Relaxed structures: Fm-3m Ag(111) on Cmcm Sr3Sn2O7(001)

8 cells of Ag(111) on 1 of Sr3Sn2O7(001), with [10-1] along [010]; the film is strained by +2.7% and +0.3% in the plane and −1.0% along its normal. The learned potential PET-MAD placed the film on the substrate, for up to three pairs of terminations. DFT then relaxed up to 6 Å on each side of the interface, with the rest of the substrate held and the rest of the film rigid, and the same atoms of each slab alone.

The interface (Ag40O49Sn14Sr21), relaxed in r2SCAN+rVV10:
124
Lattice="5.7909 0 0 -2.8954 10.2663 0 0 0 44.8" pbc="T T F"
O -0.372 2.03 7.211
O 2.522 8.235 7.212
O -1.022 10.264 7.846
Sr 4.354 0 8.165
Sn 1.295 1.949 8.258
Sr 4.285 3.867 8.329
Sr 1.388 6.397 8.328
Sn -1.601 8.315 8.258
O 1.619 3.963 8.376
O -1.277 6.302 8.372
O 3.043 1.955 9.494
O 0.148 8.306 9.494
O 0.209 1.662 9.93
O 3.106 8.602 9.93
O 4.588 4.015 10.99
O 1.69 6.251 10.991
Sn 4.353 1.973 11.11
Sr 1.413 3.784 11.087
Sr -1.48 6.482 11.085
Sn 1.457 8.291 11.11
Sr 1.494 0 11.281
O 3.982 -0.001 11.335
O 0 1.725 12.568
O 2.896 2.263 12.568
O 0 8.003 12.568
O 2.896 8.541 12.568
O 1.834 0 13.995
Sr 4.362 0 13.995
Sn 1.453 2.021 13.995
Sr 4.405 3.836 13.995
O 1.137 4.047 13.995
O 4.033 6.219 13.995
Sr 1.51 6.43 13.995
Sn -1.442 8.245 13.995
O 0 1.725 15.423
O 2.896 2.263 15.423
O 0 8.003 15.423
O 2.896 8.541 15.423
Sr 1.429 0 16.85
O 3.957 0 16.85
Sn 4.338 2.021 16.85
Sr 1.386 3.836 16.85
O -1.137 4.047 16.85
O 1.758 6.219 16.85
Sr -1.51 6.43 16.85
Sn 1.442 8.245 16.85
O 0 1.725 18.277
O 2.896 2.263 18.277
O 0 8.003 18.277
O 2.896 8.541 18.277
O 1.834 0 19.704
Sr 4.362 0 19.704
Sn 1.453 2.021 19.704
Sr 4.405 3.836 19.704
O 1.137 4.047 19.704
O 4.033 6.219 19.704
Sr 1.51 6.43 19.704
Sn -1.442 8.245 19.704
O 0 1.725 21.132
O 2.896 2.263 21.132
O 0 8.003 21.132
O 2.896 8.541 21.132
Sr 1.367 3.815 22.5
O 4.641 4.049 22.548
O 3.987 0.014 22.556
Sn 4.331 2.023 22.552
O 1.712 6.217 22.569
Sr -1.526 6.47 22.559
Sn 1.424 8.254 22.555
Sr -1.476 10.244 22.649
O 2.791 2.239 23.881
O -0.122 8.129 23.888
O -0.106 1.78 24.127
O 2.793 8.494 24.096
Sr 4.416 3.863 25.213
O -1.717 6.212 25.192
Sr 1.513 6.39 25.195
O 1.72 0.024 25.296
Sr 1.339 10.22 25.261
O 1.122 4.018 25.362
Sn 1.533 2.044 25.476
Sn -1.402 8.211 25.543
O 0.411 8.101 26.546
O 3.273 2.177 26.626
Ag -1.031 6.524 28.228
Ag -2.451 9.059 28.177
Ag 1.809 1.398 28.343
Ag 4.849 1.459 28.263
Ag 0.469 4.03 28.256
Ag 3.325 4.018 28.35
Ag 1.907 6.585 28.391
Ag 0.469 9.206 28.438
Ag 0.423 0.523 30.583
Ag 3.331 0.58 30.628
Ag 1.881 3.117 30.642
Ag 4.793 3.116 30.621
Ag 0.425 5.686 30.604
Ag 3.346 5.68 30.623
Ag -1.022 8.245 30.62
Ag 1.894 8.272 30.66
Ag 0.423 2.231 32.94
Ag 3.318 2.231 32.94
Ag -1.025 4.797 32.94
Ag 1.871 4.797 32.94
Ag 0.423 7.364 32.94
Ag 3.318 7.364 32.94
Ag -1.025 9.931 32.94
Ag 1.871 9.931 32.94
Ag 1.872 1.351 35.253
Ag 4.767 1.351 35.253
Ag 0.424 3.917 35.253
Ag 3.32 3.917 35.253
Ag -1.024 6.484 35.253
Ag 1.872 6.484 35.253
Ag -2.471 9.051 35.253
Ag 0.424 9.051 35.253
Ag 0.424 0.473 37.58
Ag 3.32 0.473 37.58
Ag 1.872 3.04 37.58
Ag 4.767 3.04 37.58
Ag 0.424 5.606 37.58
Ag 3.32 5.606 37.58
Ag -1.024 8.173 37.58
Ag 1.872 8.173 37.58

The strained slab of Fm-3m Ag(111) alone (Ag40), relaxed in r2SCAN+rVV10:
40
Lattice="5.7909 0 0 -2.8954 10.2663 0 0 0 22.4" pbc="T T F"
Ag 4.777 1.448 6.559
Ag 1.881 1.452 6.561
Ag 0.43 4.016 6.559
Ag 3.327 4.017 6.559
Ag -1.019 6.584 6.556
Ag 1.877 6.581 6.559
Ag -2.458 9.147 6.563
Ag 0.434 9.149 6.561
Ag 0.435 0.57 8.888
Ag 3.33 0.569 8.888
Ag 1.882 3.136 8.887
Ag 4.778 3.137 8.888
Ag 0.434 5.704 8.887
Ag 3.33 5.701 8.886
Ag -1.013 8.268 8.887
Ag 1.883 8.268 8.887
Ag 0.436 2.252 11.203
Ag 3.331 2.252 11.203
Ag -1.012 4.818 11.203
Ag 1.884 4.818 11.203
Ag 0.436 7.385 11.203
Ag 3.331 7.385 11.203
Ag -1.012 9.952 11.203
Ag 1.884 9.952 11.203
Ag 1.885 1.372 13.516
Ag 4.78 1.372 13.516
Ag 0.437 3.938 13.516
Ag 3.333 3.938 13.516
Ag -1.01 6.505 13.516
Ag 1.885 6.505 13.516
Ag -2.458 9.072 13.516
Ag 0.437 9.072 13.516
Ag 0.437 0.494 15.843
Ag 3.333 0.494 15.843
Ag 1.885 3.061 15.843
Ag 4.78 3.061 15.843
Ag 0.437 5.627 15.843
Ag 3.333 5.627 15.843
Ag -1.01 8.194 15.843
Ag 1.885 8.194 15.843
